Relaxed structures from a DFT study of these cases:
- a 2-atom Mo cluster on bare TaC(100)
- a single Mo adatom on bare TaC(100)
- a 3-atom Mo cluster on bare TaC(100)
- a 4-atom Mo cluster on bare TaC(100)
- a 5-atom Mo cluster on bare TaC(100)
- a 6-atom Mo cluster on bare TaC(100)

They can include metastable forms and reference structures, such as a clean host or a free molecule. Learned potentials proposed many of the starting structures, and made any amorphous part.

A slab (C52MoTa52, net moment 0.7 μB), relaxed in r2SCAN+rVV10 with the first 52 atoms held:
105
Lattice="11.3545 0 0 0 11.3545 0 0 0 25.2" pbc="T T F"
C 0 0 2
Ta 2.184 0.437 2
C 4.367 0.873 2
Ta 6.551 1.31 2
C 8.734 1.747 2
Ta 10.918 2.184 2
C 1.747 2.62 2
Ta 3.93 3.057 2
C 6.114 3.494 2
Ta 8.298 3.93 2
C 10.481 4.367 2
Ta 1.31 4.804 2
C 3.494 5.24 2
Ta 5.677 5.677 2
C 7.861 6.114 2
Ta 10.044 6.551 2
C 0.873 6.987 2
Ta 3.057 7.424 2
C 5.24 7.861 2
Ta 7.424 8.298 2
C 9.608 8.734 2
Ta 0.437 9.171 2
C 2.62 9.608 2
Ta 4.804 10.044 2
C 6.987 10.481 2
Ta 9.171 10.918 2
Ta 0 0 4.227
C 2.184 0.437 4.227
Ta 4.367 0.873 4.227
C 6.551 1.31 4.227
Ta 8.734 1.747 4.227
C 10.918 2.184 4.227
Ta 1.747 2.62 4.227
C 3.93 3.057 4.227
Ta 6.114 3.494 4.227
C 8.298 3.93 4.227
Ta 10.481 4.367 4.227
C 1.31 4.804 4.227
Ta 3.494 5.24 4.227
C 5.677 5.677 4.227
Ta 7.861 6.114 4.227
C 10.044 6.551 4.227
Ta 0.873 6.987 4.227
C 3.057 7.424 4.227
Ta 5.24 7.861 4.227
C 7.424 8.298 4.227
Ta 9.608 8.734 4.227
C 0.437 9.171 4.227
Ta 2.62 9.608 4.227
C 4.804 10.044 4.227
Ta 6.987 10.481 4.227
C 9.171 10.918 4.227
Ta 2.187 0.43 6.39
Ta 6.556 1.309 6.395
Ta 10.912 2.185 6.395
Ta 3.928 3.063 6.391
Ta 8.296 3.925 6.395
Ta 1.327 4.831 6.419
Ta 5.651 5.695 6.419
Ta 10.05 6.554 6.39
Ta 7.419 8.294 6.39
Ta 0.464 9.154 6.421
Ta 4.786 10.018 6.42
Ta 9.173 10.923 6.395
C 4.37 0.869 6.478
C 8.734 1.747 6.472
C 1.744 2.625 6.477
C 6.112 3.496 6.478
C 10.483 4.37 6.478
C 3.495 5.235 6.489
C 7.856 6.111 6.477
C 0.866 6.986 6.489
Ta 3.057 7.425 6.541
C 5.247 7.862 6.489
C 9.612 8.737 6.477
C 2.619 9.615 6.489
C 6.986 10.478 6.478
C 0.003 11.353 6.478
Ta 11.34 0.004 8.546
Ta 4.379 0.883 8.544
Ta 8.735 1.747 8.544
Ta 1.735 2.611 8.543
Ta 6.128 3.49 8.546
Ta 10.477 4.353 8.546
Ta 7.87 6.102 8.543
Ta 9.598 8.746 8.543
Ta 6.991 10.495 8.546
Ta 3.506 5.186 8.631
Ta 0.82 6.975 8.633
C 3.058 7.424 8.606
Ta 5.295 7.872 8.631
Ta 2.609 9.662 8.633
C 2.184 0.439 8.74
C 6.551 1.306 8.724
C 10.917 2.188 8.723
C 3.93 3.056 8.738
C 8.293 3.93 8.723
C 1.297 4.789 8.718
C 5.692 5.664 8.718
C 10.043 6.552 8.739
C 7.426 8.297 8.738
C 0.421 9.185 8.718
C 4.818 10.059 8.717
C 9.175 10.918 8.723
Mo 3.053 7.431 10.492

A slab (C52MoTa52, net moment 0.6 μB), relaxed in RPBE with the first 52 atoms held:
105
Lattice="11.3545 0 0 0 11.3545 0 0 0 25.2" pbc="T T F"
C 0 0 2
Ta 2.184 0.437 2
C 4.367 0.873 2
Ta 6.551 1.31 2
C 8.734 1.747 2
Ta 10.918 2.184 2
C 1.747 2.62 2
Ta 3.93 3.057 2
C 6.114 3.494 2
Ta 8.298 3.93 2
C 10.481 4.367 2
Ta 1.31 4.804 2
C 3.494 5.24 2
Ta 5.677 5.677 2
C 7.861 6.114 2
Ta 10.044 6.551 2
C 0.873 6.987 2
Ta 3.057 7.424 2
C 5.24 7.861 2
Ta 7.424 8.298 2
C 9.608 8.734 2
Ta 0.437 9.171 2
C 2.62 9.608 2
Ta 4.804 10.044 2
C 6.987 10.481 2
Ta 9.171 10.918 2
Ta 0 0 4.227
C 2.184 0.437 4.227
Ta 4.367 0.873 4.227
C 6.551 1.31 4.227
Ta 8.734 1.747 4.227
C 10.918 2.184 4.227
Ta 1.747 2.62 4.227
C 3.93 3.057 4.227
Ta 6.114 3.494 4.227
C 8.298 3.93 4.227
Ta 10.481 4.367 4.227
C 1.31 4.804 4.227
Ta 3.494 5.24 4.227
C 5.677 5.677 4.227
Ta 7.861 6.114 4.227
C 10.044 6.551 4.227
Ta 0.873 6.987 4.227
C 3.057 7.424 4.227
Ta 5.24 7.861 4.227
C 7.424 8.298 4.227
Ta 9.608 8.734 4.227
C 0.437 9.171 4.227
Ta 2.62 9.608 4.227
C 4.804 10.044 4.227
Ta 6.987 10.481 4.227
C 9.171 10.918 4.227
Ta 2.186 0.432 6.423
Ta 6.555 1.309 6.429
Ta 10.913 2.185 6.43
Ta 3.928 3.062 6.423
Ta 8.296 3.926 6.43
Ta 10.049 6.553 6.423
Ta 7.419 8.295 6.423
Ta 9.172 10.922 6.429
C 0.002 -0.001 6.504
C 4.369 0.87 6.503
C 8.734 1.747 6.498
C 1.745 2.624 6.503
C 6.112 3.495 6.504
C 10.482 4.369 6.504
Ta 1.325 4.827 6.457
C 3.495 5.234 6.519
Ta 5.654 5.692 6.456
C 7.857 6.112 6.503
C 0.867 6.986 6.519
C 5.247 7.862 6.519
C 9.611 8.736 6.503
Ta 0.46 9.156 6.457
C 2.619 9.614 6.518
Ta 4.789 10.021 6.457
C 6.986 10.479 6.504
Ta 3.057 7.424 6.575
Ta 11.341 0.005 8.602
Ta 4.379 0.881 8.599
Ta 8.734 1.747 8.6
Ta 1.735 2.612 8.599
Ta 6.127 3.489 8.602
Ta 10.476 4.354 8.602
Ta 7.869 6.102 8.598
Ta 9.6 8.746 8.598
Ta 6.992 10.494 8.602
Ta 3.504 5.187 8.69
Ta 0.82 6.977 8.691
C 3.057 7.424 8.665
Ta 5.294 7.871 8.691
Ta 2.61 9.661 8.691
C 2.184 0.44 8.808
C 6.551 1.306 8.795
C 10.917 2.188 8.795
C 3.929 3.054 8.808
C 8.293 3.93 8.795
C 1.296 4.788 8.785
C 5.693 5.663 8.785
C 10.041 6.552 8.808
C 7.427 8.296 8.808
C 0.421 9.185 8.785
C 4.818 10.06 8.785
C 9.175 10.918 8.795
Mo 3.055 7.428 10.563

A slab (C52MoTa52, net moment 0.4 μB), relaxed in PBEsol with the first 52 atoms held:
105
Lattice="11.3545 0 0 0 11.3545 0 0 0 25.2" pbc="T T F"
C 0 0 2
Ta 2.184 0.437 2
C 4.367 0.873 2
Ta 6.551 1.31 2
C 8.734 1.747 2
Ta 10.918 2.184 2
C 1.747 2.62 2
Ta 3.93 3.057 2
C 6.114 3.494 2
Ta 8.298 3.93 2
C 10.481 4.367 2
Ta 1.31 4.804 2
C 3.494 5.24 2
Ta 5.677 5.677 2
C 7.861 6.114 2
Ta 10.044 6.551 2
C 0.873 6.987 2
Ta 3.057 7.424 2
C 5.24 7.861 2
Ta 7.424 8.298 2
C 9.608 8.734 2
Ta 0.437 9.171 2
C 2.62 9.608 2
Ta 4.804 10.044 2
C 6.987 10.481 2
Ta 9.171 10.918 2
Ta 0 0 4.227
C 2.184 0.437 4.227
Ta 4.367 0.873 4.227
C 6.551 1.31 4.227
Ta 8.734 1.747 4.227
C 10.918 2.184 4.227
Ta 1.747 2.62 4.227
C 3.93 3.057 4.227
Ta 6.114 3.494 4.227
C 8.298 3.93 4.227
Ta 10.481 4.367 4.227
C 1.31 4.804 4.227
Ta 3.494 5.24 4.227
C 5.677 5.677 4.227
Ta 7.861 6.114 4.227
C 10.044 6.551 4.227
Ta 0.873 6.987 4.227
C 3.057 7.424 4.227
Ta 5.24 7.861 4.227
C 7.424 8.298 4.227
Ta 9.608 8.734 4.227
C 0.437 9.171 4.227
Ta 2.62 9.608 4.227
C 4.804 10.044 4.227
Ta 6.987 10.481 4.227
C 9.171 10.918 4.227
Ta 2.187 0.431 6.385
Ta 6.556 1.31 6.388
Ta 10.913 2.184 6.388
Ta 3.927 3.062 6.385
Ta 8.297 3.925 6.388
Ta 1.325 4.829 6.414
Ta 5.653 5.692 6.414
Ta 10.049 6.554 6.385
Ta 7.419 8.294 6.385
Ta 0.462 9.156 6.415
Ta 4.788 10.02 6.415
Ta 9.171 10.923 6.388
C 4.37 0.869 6.46
C 8.734 1.747 6.456
C 1.744 2.625 6.46
C 6.112 3.495 6.46
C 10.482 4.369 6.46
C 3.495 5.233 6.471
C 7.856 6.111 6.46
C 0.866 6.986 6.471
Ta 3.057 7.424 6.501
C 5.248 7.862 6.471
C 9.612 8.737 6.459
C 2.619 9.615 6.471
C 6.986 10.48 6.46
C 0.001 11.353 6.46
Ta 11.341 0.002 8.523
Ta 4.379 0.881 8.521
Ta 8.734 1.747 8.522
Ta 1.735 2.612 8.521
Ta 6.127 3.491 8.523
Ta 10.479 4.354 8.524
Ta 7.869 6.102 8.521
Ta 9.6 8.746 8.521
Ta 6.989 10.494 8.523
Ta 3.503 5.194 8.604
Ta 0.828 6.977 8.605
C 3.057 7.424 8.566
Ta 5.286 7.87 8.605
Ta 2.611 9.653 8.605
C 2.185 0.436 8.713
C 6.551 1.306 8.7
C 10.917 2.187 8.7
C 3.929 3.058 8.713
C 8.294 3.93 8.7
C 1.294 4.786 8.69
C 5.695 5.662 8.69
C 10.045 6.552 8.713
C 7.423 8.296 8.713
C 0.418 9.187 8.69
C 4.819 10.063 8.69
C 9.175 10.918 8.7
Mo 3.055 7.428 10.432

A slab (C52Mo2Ta52, net moment 0.4 μB), relaxed in r2SCAN+rVV10 with the first 52 atoms held:
106
Lattice="11.3545 0 0 0 11.3545 0 0 0 25.2" pbc="T T F"
C 0 0 2
Ta 2.184 0.437 2
C 4.367 0.873 2
Ta 6.551 1.31 2
C 8.734 1.747 2
Ta 10.918 2.184 2
C 1.747 2.62 2
Ta 3.93 3.057 2
C 6.114 3.494 2
Ta 8.298 3.93 2
C 10.481 4.367 2
Ta 1.31 4.804 2
C 3.494 5.24 2
Ta 5.677 5.677 2
C 7.861 6.114 2
Ta 10.044 6.551 2
C 0.873 6.987 2
Ta 3.057 7.424 2
C 5.24 7.861 2
Ta 7.424 8.298 2
C 9.608 8.734 2
Ta 0.437 9.171 2
C 2.62 9.608 2
Ta 4.804 10.044 2
C 6.987 10.481 2
Ta 9.171 10.918 2
Ta 0 0 4.227
C 2.184 0.437 4.227
Ta 4.367 0.873 4.227
C 6.551 1.31 4.227
Ta 8.734 1.747 4.227
C 10.918 2.184 4.227
Ta 1.747 2.62 4.227
C 3.93 3.057 4.227
Ta 6.114 3.494 4.227
C 8.298 3.93 4.227
Ta 10.481 4.367 4.227
C 1.31 4.804 4.227
Ta 3.494 5.24 4.227
C 5.677 5.677 4.227
Ta 7.861 6.114 4.227
C 10.044 6.551 4.227
Ta 0.873 6.987 4.227
C 3.057 7.424 4.227
Ta 5.24 7.861 4.227
C 7.424 8.298 4.227
Ta 9.608 8.734 4.227
C 0.437 9.171 4.227
Ta 2.62 9.608 4.227
C 4.804 10.044 4.227
Ta 6.987 10.481 4.227
C 9.171 10.918 4.227
Ta 2.199 0.435 6.394
Ta 10.9 2.192 6.402
Ta 3.948 3.049 6.402
Ta 1.294 4.806 6.394
Ta 5.692 5.67 6.402
Ta 10.035 6.532 6.409
Ta 3.053 7.436 6.39
Ta 7.424 8.297 6.401
Ta 0.441 9.158 6.39
Ta 4.813 10.063 6.409
Ta 9.156 10.926 6.402
C 4.37 0.879 6.489
Ta 6.564 1.336 6.541
C 8.74 1.74 6.471
C 1.747 2.62 6.472
C 6.108 3.501 6.471
Ta 8.284 3.904 6.542
C 10.479 4.362 6.489
C 3.489 5.246 6.471
C 7.859 6.112 6.489
C 0.869 6.984 6.473
C 5.239 7.866 6.473
C 9.61 8.729 6.473
C 2.624 9.611 6.473
C 6.989 10.483 6.489
C 0.005 11.349 6.471
Ta 1.747 2.62 8.539
Ta 3.458 5.257 8.539
Ta 0.869 6.997 8.544
Ta 5.22 7.854 8.544
Ta 9.629 8.741 8.544
Ta 2.624 9.597 8.544
Ta 0.035 11.338 8.539
Ta 4.318 0.859 8.584
Ta 10.53 4.381 8.584
Ta 7.861 6.175 8.582
Ta 6.987 10.42 8.582
C 2.188 0.437 8.725
C 6.562 1.327 8.672
Ta 8.844 1.666 8.652
C 10.95 2.16 8.723
C 3.898 3.081 8.723
Ta 6.005 3.574 8.652
C 8.286 3.913 8.672
C 1.306 4.804 8.725
C 5.645 5.71 8.724
C 10.043 6.537 8.744
C 3.052 7.435 8.717
C 7.424 8.297 8.744
C 0.442 9.16 8.717
C 4.805 10.058 8.744
C 9.203 10.886 8.724
Mo 6.808 1.692 10.617
Mo 8.04 3.549 10.617

A slab (C52Mo2Ta52), relaxed in RPBE with the first 52 atoms held:
106
Lattice="11.3545 0 0 0 11.3545 0 0 0 25.2" pbc="T T F"
C 0 0 2
Ta 2.184 0.437 2
C 4.367 0.873 2
Ta 6.551 1.31 2
C 8.734 1.747 2
Ta 10.918 2.184 2
C 1.747 2.62 2
Ta 3.93 3.057 2
C 6.114 3.494 2
Ta 8.298 3.93 2
C 10.481 4.367 2
Ta 1.31 4.804 2
C 3.494 5.24 2
Ta 5.677 5.677 2
C 7.861 6.114 2
Ta 10.044 6.551 2
C 0.873 6.987 2
Ta 3.057 7.424 2
C 5.24 7.861 2
Ta 7.424 8.298 2
C 9.608 8.734 2
Ta 0.437 9.171 2
C 2.62 9.608 2
Ta 4.804 10.044 2
C 6.987 10.481 2
Ta 9.171 10.918 2
Ta 0 0 4.227
C 2.184 0.437 4.227
Ta 4.367 0.873 4.227
C 6.551 1.31 4.227
Ta 8.734 1.747 4.227
C 10.918 2.184 4.227
Ta 1.747 2.62 4.227
C 3.93 3.057 4.227
Ta 6.114 3.494 4.227
C 8.298 3.93 4.227
Ta 10.481 4.367 4.227
C 1.31 4.804 4.227
Ta 3.494 5.24 4.227
C 5.677 5.677 4.227
Ta 7.861 6.114 4.227
C 10.044 6.551 4.227
Ta 0.873 6.987 4.227
C 3.057 7.424 4.227
Ta 5.24 7.861 4.227
C 7.424 8.298 4.227
Ta 9.608 8.734 4.227
C 0.437 9.171 4.227
Ta 2.62 9.608 4.227
C 4.804 10.044 4.227
Ta 6.987 10.481 4.227
C 9.171 10.918 4.227
Ta 2.196 0.434 6.427
Ta 10.902 2.19 6.436
Ta 3.946 3.051 6.436
Ta 1.298 4.806 6.427
Ta 5.691 5.67 6.436
Ta 10.037 6.534 6.443
Ta 3.054 7.434 6.423
Ta 7.424 8.298 6.434
Ta 0.44 9.161 6.423
Ta 4.811 10.061 6.443
Ta 9.157 10.925 6.435
C 4.369 0.878 6.518
C 8.739 1.742 6.504
C 1.747 2.62 6.499
C 6.109 3.499 6.504
C 10.479 4.362 6.518
C 3.489 5.245 6.498
C 7.859 6.113 6.516
C 0.87 6.985 6.499
C 5.239 7.865 6.5
C 9.609 8.73 6.5
C 2.623 9.61 6.499
C 6.989 10.482 6.516
C 0.004 11.35 6.498
Ta 6.563 1.332 6.577
Ta 8.285 3.908 6.577
Ta 4.318 0.859 8.64
Ta 1.747 2.62 8.594
Ta 10.53 4.381 8.64
Ta 3.462 5.257 8.595
Ta 7.862 6.174 8.637
Ta 0.87 6.997 8.6
Ta 5.221 7.856 8.598
Ta 9.627 8.739 8.598
Ta 2.623 9.598 8.6
Ta 6.987 10.421 8.637
Ta 0.032 11.338 8.595
C 6.56 1.327 8.744
Ta 8.837 1.67 8.71
Ta 6.011 3.571 8.709
C 8.288 3.913 8.745
C 2.185 0.436 8.793
C 10.948 2.162 8.796
C 3.9 3.078 8.796
C 1.309 4.804 8.793
C 5.649 5.709 8.795
C 10.043 6.538 8.815
C 3.053 7.435 8.785
C 7.424 8.297 8.811
C 0.441 9.16 8.785
C 4.805 10.057 8.815
C 9.199 10.886 8.795
Mo 6.803 1.686 10.716
Mo 8.046 3.556 10.717

A slab (C52Mo2Ta52), relaxed in PBEsol with the first 52 atoms held:
106
Lattice="11.3545 0 0 0 11.3545 0 0 0 25.2" pbc="T T F"
C 0 0 2
Ta 2.184 0.437 2
C 4.367 0.873 2
Ta 6.551 1.31 2
C 8.734 1.747 2
Ta 10.918 2.184 2
C 1.747 2.62 2
Ta 3.93 3.057 2
C 6.114 3.494 2
Ta 8.298 3.93 2
C 10.481 4.367 2
Ta 1.31 4.804 2
C 3.494 5.24 2
Ta 5.677 5.677 2
C 7.861 6.114 2
Ta 10.044 6.551 2
C 0.873 6.987 2
Ta 3.057 7.424 2
C 5.24 7.861 2
Ta 7.424 8.298 2
C 9.608 8.734 2
Ta 0.437 9.171 2
C 2.62 9.608 2
Ta 4.804 10.044 2
C 6.987 10.481 2
Ta 9.171 10.918 2
Ta 0 0 4.227
C 2.184 0.437 4.227
Ta 4.367 0.873 4.227
C 6.551 1.31 4.227
Ta 8.734 1.747 4.227
C 10.918 2.184 4.227
Ta 1.747 2.62 4.227
C 3.93 3.057 4.227
Ta 6.114 3.494 4.227
C 8.298 3.93 4.227
Ta 10.481 4.367 4.227
C 1.31 4.804 4.227
Ta 3.494 5.24 4.227
C 5.677 5.677 4.227
Ta 7.861 6.114 4.227
C 10.044 6.551 4.227
Ta 0.873 6.987 4.227
C 3.057 7.424 4.227
Ta 5.24 7.861 4.227
C 7.424 8.298 4.227
Ta 9.608 8.734 4.227
C 0.437 9.171 4.227
Ta 2.62 9.608 4.227
C 4.804 10.044 4.227
Ta 6.987 10.481 4.227
C 9.171 10.918 4.227
Ta 2.197 0.436 6.387
Ta 10.905 2.189 6.394
Ta 3.943 3.052 6.394
Ta 1.297 4.805 6.387
Ta 5.689 5.674 6.394
Ta 10.037 6.534 6.4
Ta 3.053 7.434 6.384
Ta 7.424 8.298 6.392
Ta 0.441 9.161 6.384
Ta 4.811 10.061 6.401
Ta 9.159 10.921 6.394
C 4.368 0.879 6.471
Ta 6.564 1.334 6.504
C 8.743 1.738 6.455
C 1.747 2.62 6.456
C 6.105 3.502 6.455
Ta 8.284 3.906 6.504
C 10.48 4.362 6.471
C 3.489 5.246 6.455
C 7.859 6.114 6.471
C 0.87 6.984 6.456
C 5.239 7.867 6.457
C 9.609 8.727 6.456
C 2.624 9.611 6.456
C 6.99 10.482 6.471
C 0.005 11.349 6.455
Ta 1.747 2.62 8.518
Ta 3.461 5.257 8.518
Ta 0.87 6.996 8.521
Ta 5.221 7.857 8.521
Ta 9.627 8.738 8.521
Ta 2.624 9.599 8.521
Ta 0.032 11.338 8.518
Ta 4.32 0.861 8.557
C 6.562 1.329 8.642
Ta 8.842 1.667 8.617
Ta 6.006 3.574 8.617
C 8.286 3.911 8.643
Ta 10.528 4.379 8.557
Ta 7.858 6.173 8.556
Ta 6.99 10.423 8.556
C 2.187 0.437 8.702
C 10.949 2.161 8.704
C 3.899 3.08 8.704
C 1.306 4.804 8.702
C 5.648 5.71 8.703
C 10.042 6.535 8.72
C 3.053 7.436 8.695
C 7.424 8.298 8.717
C 0.441 9.159 8.695
C 4.806 10.059 8.72
C 9.201 10.885 8.703
Mo 6.803 1.691 10.571
Mo 8.045 3.547 10.571

A slab (C52Mo3Ta52), relaxed in r2SCAN+rVV10 with the first 52 atoms held:
107
Lattice="11.3545 0 0 0 11.3545 0 0 0 25.2" pbc="T T F"
C 0 0 2
Ta 2.184 0.437 2
C 4.367 0.873 2
Ta 6.551 1.31 2
C 8.734 1.747 2
Ta 10.918 2.184 2
C 1.747 2.62 2
Ta 3.93 3.057 2
C 6.114 3.494 2
Ta 8.298 3.93 2
C 10.481 4.367 2
Ta 1.31 4.804 2
C 3.494 5.24 2
Ta 5.677 5.677 2
C 7.861 6.114 2
Ta 10.044 6.551 2
C 0.873 6.987 2
Ta 3.057 7.424 2
C 5.24 7.861 2
Ta 7.424 8.298 2
C 9.608 8.734 2
Ta 0.437 9.171 2
C 2.62 9.608 2
Ta 4.804 10.044 2
C 6.987 10.481 2
Ta 9.171 10.918 2
Ta 0 0 4.227
C 2.184 0.437 4.227
Ta 4.367 0.873 4.227
C 6.551 1.31 4.227
Ta 8.734 1.747 4.227
C 10.918 2.184 4.227
Ta 1.747 2.62 4.227
C 3.93 3.057 4.227
Ta 6.114 3.494 4.227
C 8.298 3.93 4.227
Ta 10.481 4.367 4.227
C 1.31 4.804 4.227
Ta 3.494 5.24 4.227
C 5.677 5.677 4.227
Ta 7.861 6.114 4.227
C 10.044 6.551 4.227
Ta 0.873 6.987 4.227
C 3.057 7.424 4.227
Ta 5.24 7.861 4.227
C 7.424 8.298 4.227
Ta 9.608 8.734 4.227
C 0.437 9.171 4.227
Ta 2.62 9.608 4.227
C 4.804 10.044 4.227
Ta 6.987 10.481 4.227
C 9.171 10.918 4.227
Ta 2.175 0.437 6.404
Ta 6.541 1.315 6.39
Ta 10.923 2.188 6.406
Ta 3.912 3.055 6.405
Ta 8.307 3.948 6.398
Ta 5.68 5.675 6.394
C 0.881 6.987 6.437
Ta 3.041 7.418 6.392
Ta 7.448 8.292 6.391
Ta 4.8 10.046 6.393
Ta 9.181 10.904 6.403
C 11.35 0.005 6.497
C 4.362 0.873 6.473
C 8.729 1.747 6.47
C 1.742 2.61 6.498
C 6.107 3.494 6.472
C 10.474 4.36 6.487
Ta 1.287 4.792 6.527
C 3.495 5.237 6.481
C 7.86 6.115 6.481
Ta 10.067 6.557 6.506
C 5.242 7.862 6.47
C 9.607 8.738 6.488
Ta 0.419 9.167 6.53
C 2.625 9.609 6.481
C 6.988 10.482 6.469
Ta 4.37 0.88 8.547
Ta 8.707 1.727 8.542
Ta 6.108 3.474 8.541
Ta 5.234 7.873 8.538
Ta 6.963 10.485 8.539
Ta 11.344 0.046 8.587
Ta 1.771 2.577 8.593
Ta 3.558 5.232 8.574
Ta 7.779 6.102 8.569
C 10.019 6.545 8.598
Ta 1.024 7.011 8.62
Ta 2.671 9.641 8.571
C 6.541 1.315 8.713
C 10.899 2.162 8.745
C 3.926 3.05 8.74
C 8.281 3.921 8.736
Ta 10.433 4.271 8.665
C 1.294 4.803 8.712
C 5.672 5.675 8.741
C 3.118 7.434 8.697
C 7.421 8.309 8.732
Ta 9.542 8.804 8.672
C 0.432 9.156 8.714
C 4.811 10.049 8.726
C 9.148 10.933 8.73
C 2.183 0.431 8.752
Mo 0.923 5.281 10.641
Mo 10.308 6.599 10.557
Mo 0.271 8.568 10.644

A slab (C52Mo3Ta52), relaxed in RPBE with the first 52 atoms held:
107
Lattice="11.3545 0 0 0 11.3545 0 0 0 25.2" pbc="T T F"
C 0 0 2
Ta 2.184 0.437 2
C 4.367 0.873 2
Ta 6.551 1.31 2
C 8.734 1.747 2
Ta 10.918 2.184 2
C 1.747 2.62 2
Ta 3.93 3.057 2
C 6.114 3.494 2
Ta 8.298 3.93 2
C 10.481 4.367 2
Ta 1.31 4.804 2
C 3.494 5.24 2
Ta 5.677 5.677 2
C 7.861 6.114 2
Ta 10.044 6.551 2
C 0.873 6.987 2
Ta 3.057 7.424 2
C 5.24 7.861 2
Ta 7.424 8.298 2
C 9.608 8.734 2
Ta 0.437 9.171 2
C 2.62 9.608 2
Ta 4.804 10.044 2
C 6.987 10.481 2
Ta 9.171 10.918 2
Ta 0 0 4.227
C 2.184 0.437 4.227
Ta 4.367 0.873 4.227
C 6.551 1.31 4.227
Ta 8.734 1.747 4.227
C 10.918 2.184 4.227
Ta 1.747 2.62 4.227
C 3.93 3.057 4.227
Ta 6.114 3.494 4.227
C 8.298 3.93 4.227
Ta 10.481 4.367 4.227
C 1.31 4.804 4.227
Ta 3.494 5.24 4.227
C 5.677 5.677 4.227
Ta 7.861 6.114 4.227
C 10.044 6.551 4.227
Ta 0.873 6.987 4.227
C 3.057 7.424 4.227
Ta 5.24 7.861 4.227
C 7.424 8.298 4.227
Ta 9.608 8.734 4.227
C 0.437 9.171 4.227
Ta 2.62 9.608 4.227
C 4.804 10.044 4.227
Ta 6.987 10.481 4.227
C 9.171 10.918 4.227
Ta 2.175 0.436 6.439
Ta 6.542 1.314 6.422
Ta 10.921 2.187 6.44
Ta 3.914 3.056 6.439
Ta 8.304 3.944 6.431
Ta 5.678 5.675 6.427
Ta 3.042 7.419 6.426
Ta 7.446 8.294 6.423
Ta 4.8 10.047 6.426
Ta 9.179 10.907 6.436
C 11.35 0.004 6.524
C 4.362 0.874 6.498
C 8.729 1.747 6.496
C 1.742 2.611 6.526
C 6.107 3.494 6.497
C 10.475 4.362 6.518
C 3.495 5.238 6.509
C 7.86 6.115 6.509
Ta 10.065 6.556 6.538
C 0.88 6.987 6.469
C 5.242 7.862 6.496
C 9.607 8.737 6.52
C 2.623 9.609 6.509
C 6.987 10.482 6.495
Ta 1.291 4.795 6.558
Ta 0.421 9.167 6.561
Ta 11.343 0.043 8.644
Ta 4.368 0.879 8.601
Ta 8.707 1.73 8.595
Ta 1.767 2.576 8.649
Ta 6.105 3.476 8.594
Ta 3.555 5.233 8.632
Ta 7.783 6.102 8.621
Ta 5.237 7.872 8.59
Ta 2.672 9.637 8.629
Ta 6.964 10.488 8.593
Ta 10.43 4.277 8.72
C 10.03 6.548 8.671
Ta 1.01 7.009 8.671
Ta 9.54 8.8 8.727
C 2.182 0.429 8.824
C 6.54 1.315 8.783
C 10.899 2.162 8.815
C 3.925 3.05 8.813
C 8.279 3.924 8.806
C 1.294 4.802 8.775
C 5.673 5.676 8.81
C 3.115 7.434 8.763
C 7.42 8.307 8.802
C 0.431 9.158 8.776
C 4.812 10.048 8.796
C 9.148 10.935 8.8
Mo 0.956 5.256 10.728
Mo 10.333 6.606 10.653
Mo 0.29 8.607 10.729

A slab (C52Mo3Ta52), relaxed in PBEsol with the first 52 atoms held:
107
Lattice="11.3545 0 0 0 11.3545 0 0 0 25.2" pbc="T T F"
C 0 0 2
Ta 2.184 0.437 2
C 4.367 0.873 2
Ta 6.551 1.31 2
C 8.734 1.747 2
Ta 10.918 2.184 2
C 1.747 2.62 2
Ta 3.93 3.057 2
C 6.114 3.494 2
Ta 8.298 3.93 2
C 10.481 4.367 2
Ta 1.31 4.804 2
C 3.494 5.24 2
Ta 5.677 5.677 2
C 7.861 6.114 2
Ta 10.044 6.551 2
C 0.873 6.987 2
Ta 3.057 7.424 2
C 5.24 7.861 2
Ta 7.424 8.298 2
C 9.608 8.734 2
Ta 0.437 9.171 2
C 2.62 9.608 2
Ta 4.804 10.044 2
C 6.987 10.481 2
Ta 9.171 10.918 2
Ta 0 0 4.227
C 2.184 0.437 4.227
Ta 4.367 0.873 4.227
C 6.551 1.31 4.227
Ta 8.734 1.747 4.227
C 10.918 2.184 4.227
Ta 1.747 2.62 4.227
C 3.93 3.057 4.227
Ta 6.114 3.494 4.227
C 8.298 3.93 4.227
Ta 10.481 4.367 4.227
C 1.31 4.804 4.227
Ta 3.494 5.24 4.227
C 5.677 5.677 4.227
Ta 7.861 6.114 4.227
C 10.044 6.551 4.227
Ta 0.873 6.987 4.227
C 3.057 7.424 4.227
Ta 5.24 7.861 4.227
C 7.424 8.298 4.227
Ta 9.608 8.734 4.227
C 0.437 9.171 4.227
Ta 2.62 9.608 4.227
C 4.804 10.044 4.227
Ta 6.987 10.481 4.227
C 9.171 10.918 4.227
Ta 2.175 0.437 6.397
Ta 6.542 1.313 6.383
Ta 10.921 2.187 6.398
Ta 3.914 3.056 6.397
Ta 8.304 3.944 6.391
Ta 5.678 5.675 6.385
C 0.883 6.987 6.42
Ta 3.046 7.42 6.383
Ta 7.445 8.294 6.386
Ta 4.799 10.047 6.386
Ta 9.179 10.906 6.395
C 11.35 0.005 6.477
C 4.362 0.873 6.456
C 8.729 1.746 6.454
C 1.742 2.609 6.479
C 6.106 3.494 6.454
C 10.474 4.36 6.47
Ta 1.29 4.793 6.497
C 3.496 5.238 6.464
C 7.859 6.114 6.463
Ta 10.067 6.557 6.474
C 5.242 7.861 6.453
C 9.606 8.739 6.471
Ta 0.42 9.168 6.499
C 2.624 9.61 6.463
C 6.988 10.482 6.452
Ta 4.368 0.879 8.523
Ta 8.708 1.728 8.519
Ta 6.107 3.475 8.518
Ta 7.782 6.102 8.54
Ta 5.237 7.872 8.514
Ta 2.67 9.637 8.548
Ta 6.964 10.486 8.517
Ta 11.342 0.042 8.561
Ta 1.766 2.578 8.566
Ta 10.431 4.275 8.631
Ta 3.554 5.234 8.55
C 10.028 6.547 8.576
Ta 1.022 7.011 8.579
Ta 9.54 8.8 8.636
C 2.181 0.429 8.727
C 6.54 1.315 8.692
C 10.899 2.162 8.721
C 3.923 3.051 8.717
C 8.281 3.924 8.713
C 1.29 4.804 8.684
C 5.673 5.675 8.714
C 3.117 7.434 8.679
C 7.422 8.307 8.71
C 0.43 9.154 8.685
C 4.811 10.048 8.703
C 9.149 10.933 8.709
Mo 10.339 6.607 10.52
Mo 0.942 5.271 10.598
Mo 0.284 8.586 10.6
